Relaxed crystal structures

FeZnGa2 (P42/mnm), relaxed in r2SCAN:
{"group": "P4_2/mnm", "cell": {"a": 6.292, "c": 6.338}, "sites": [["Fe", "4f", 0.3666, 0.3666, 0], ["Zn", "4c", 0, 0.5, 0], ["Ga", "8j", 0.1694, 0.1694, 0.256]]}

FeTaN2 (P63/mmc), relaxed in r2SCAN:
{"group": "P6_3/mmc", "cell": {"a": 2.995, "c": 10.325}, "sites": [["Fe", "2a", 0, 0, 0], ["Ta", "2d", "1/3", "2/3", 0.75], ["N", "4f", "1/3", "2/3", 0.1222]]}

MnFeAl2 (I4/mmm), relaxed in r2SCAN:
{"group": "I4/mmm", "cell": {"a": 3.808, "c": 7.378}, "sites": [["Mn", "2a", 0, 0, 0], ["Fe", "2b", 0, 0, 0.5], ["Al", "4d", 0, 0.5, 0.25]]}

MnFeAl2 (Fm-3m), no spin, relaxed in r2SCAN:
{"group": "Fm-3m", "cell": {"a": 5.733}, "sites": [["Mn", "4a", 0, 0, 0], ["Fe", "4b", 0.5, 0.5, 0.5], ["Al", "8c", 0.25, 0.25, 0.25]]}
